Relaxed structures from a DFT study of a vacancy of Zn next to a vacancy of Zn in InGaZnO4 (P2/m)

They can include metastable forms and reference structures, such as a clean host or a free molecule. Learned potentials proposed many of the starting structures, and made any amorphous part.

A periodic cell (Ga24In24O96Zn22, charge -3, net moment 1 μB), relaxed in r2SCAN:
166
Lattice="-9.5138 3.2959 -8.5977 -2.0024 -9.8877 8.5977 -7.7605 6.5918 8.5977" pbc="T T T"
O -11.475 4.97 -5.417
O -8.61 3.327 -5.287
In -10.522 0.011 -4.397
In -7.642 1.645 -4.321
In -10.528 3.3 -4.306
O -6.677 -0.017 -3.311
O -12.427 3.308 -3.282
O -9.567 -1.649 -3.232
O -9.575 1.644 -3.193
Ga -9.567 -1.647 -1.299
Zn -12.438 -0.005 -1.324
Zn -6.719 -0.005 -1.328
Zn -12.466 3.298 -1.294
Zn -6.704 3.3 -1.29
Zn -12.481 6.593 -1.285
Ga -9.571 1.647 -1.248
Ga -3.802 1.635 -1.218
Ga -9.571 4.948 -1.212
Ga -15.324 8.232 -1.233
O -10.474 -3.287 -1.042
O -10.468 -0.009 -1.049
O -4.753 0.011 -1.025
O -10.48 3.292 -1.048
O -7.735 -1.656 -0.937
O -13.446 1.624 -0.911
O -7.726 1.645 -0.948
O -13.466 4.942 -0.887
O -9.561 -4.916 0.937
O -9.56 -1.636 0.935
O -9.555 1.647 0.907
O -3.797 1.644 0.937
O -9.556 4.928 0.925
O -12.539 -3.292 1.043
O -6.809 -3.302 1.022
O -3.859 -1.655 0.985
O -12.531 -0.013 1.042
O -6.813 -0.006 1.009
O -12.534 3.288 1.041
O -6.794 3.291 1
O -15.3 8.296 0.983
Ga -1.965 -1.653 1.136
O -1.016 0.022 1.087
O -15.301 4.946 1.081
Zn -16.374 6.602 1.148
O -12.554 6.602 1.055
Ga -7.721 -4.938 1.244
Ga -7.718 -1.652 1.242
Ga -13.453 -1.649 1.237
Ga -13.453 1.641 1.231
Ga -13.47 4.941 1.228
Zn -10.575 -6.569 1.32
Zn -10.566 -3.272 1.335
Zn -4.835 -3.308 1.321
Zn -4.842 0 1.32
Ga -7.712 1.645 1.259
Zn -10.558 0.008 1.356
Zn -10.567 3.282 1.364
O -7.714 -4.946 3.189
O -7.692 -1.677 3.167
O -13.474 -1.646 3.177
O -1.978 -1.603 3.16
O -13.45 1.645 3.178
O -7.679 1.65 3.163
O -16.37 3.272 3.23
O -13.418 4.938 3.185
O -7.699 4.951 3.16
O -16.369 6.625 3.238
O -13.444 8.243 3.193
O -10.607 -3.267 3.319
O -4.867 -3.319 3.3
O -10.625 0.027 3.321
O -4.883 0.009 3.299
O -10.62 3.262 3.326
O -4.871 3.309 3.294
O -10.609 6.546 3.321
In -15.402 4.944 4.18
In -6.76 -6.596 4.323
In -9.64 -4.932 4.328
In -3.876 -4.948 4.321
In -12.52 -3.287 4.315
In -6.759 -3.293 4.314
In -15.402 -1.644 4.311
In -3.88 -1.642 4.273
In -12.511 0.008 4.309
In -15.399 1.658 4.259
In -3.893 1.655 4.297
In -12.509 3.29 4.317
In -12.512 6.58 4.319
In -9.624 -1.613 4.365
In -6.782 0.001 4.354
In -6.784 3.299 4.35
In -9.622 4.904 4.374
In -9.596 1.647 4.462
O -8.664 -6.601 5.321
O -2.891 -6.611 5.3
O -14.429 -3.289 5.321
O -8.652 -3.308 5.329
O -2.891 -3.285 5.297
O -14.421 0.016 5.305
O -8.641 -0.026 5.292
O -14.437 3.309 5.284
O -8.64 3.314 5.302
O -5.797 -8.249 5.438
O -5.808 -4.95 5.442
O -11.578 -4.937 5.435
O -5.78 -1.667 5.423
O -11.597 -1.649 5.439
O -17.329 1.657 5.399
O -5.781 1.656 5.416
O -11.593 1.646 5.471
O -11.584 4.941 5.454
Zn -2.935 -6.607 7.274
Zn -8.701 -3.232 7.31
Zn -14.461 0.013 7.287
Ga -17.335 1.652 7.334
Ga -5.827 1.653 7.345
Zn -14.471 3.299 7.263
Zn -8.698 6.536 7.288
Ga -5.807 -4.943 7.383
Ga -11.581 -1.657 7.38
Ga -5.795 -1.629 7.366
Ga -11.581 1.646 7.4
Ga -11.573 4.948 7.388
O -6.718 -6.598 7.567
O -12.512 -3.307 7.579
O -6.708 -3.293 7.567
O -18.232 0.01 7.569
O -12.497 -0.005 7.584
O -6.564 0.004 7.647
O -12.504 3.297 7.577
O -3.954 -8.24 7.692
O -3.949 -4.95 7.666
O -9.721 -4.936 7.668
O -15.465 -1.622 7.688
O -15.492 1.653 7.663
O -9.703 1.65 7.708
O -6.567 3.3 7.657
O -9.802 -1.726 7.756
O -9.794 5.041 7.768
O -5.786 -4.961 9.517
O -11.574 1.646 9.523
O -8.774 -3.308 9.648
O -5.775 -1.692 9.566
O -11.618 -1.65 9.596
O -14.563 0.02 9.648
Ga -9.726 -1.631 9.725
Zn -6.861 -0.003 9.738
Ga -3.943 -8.241 9.827
Ga -9.702 -4.937 9.831
Ga -15.469 -1.638 9.84
O -8.833 0.011 9.76
Ga -9.695 1.655 9.793
O -8.833 3.298 9.779
Zn -6.826 -6.597 9.919
Zn -12.584 -3.313 9.935
Zn -6.815 -3.303 9.901
Zn -12.588 0.007 9.926
O -9.728 -1.679 11.745
O -9.76 1.647 11.78
O -6.849 -3.307 11.883
O -12.63 0.001 11.91
In -8.766 -0.008 12.798
In -8.767 -3.296 12.867
In -11.63 -1.666 12.869
O -10.652 -3.284 13.914
O -7.798 -4.917 14.021
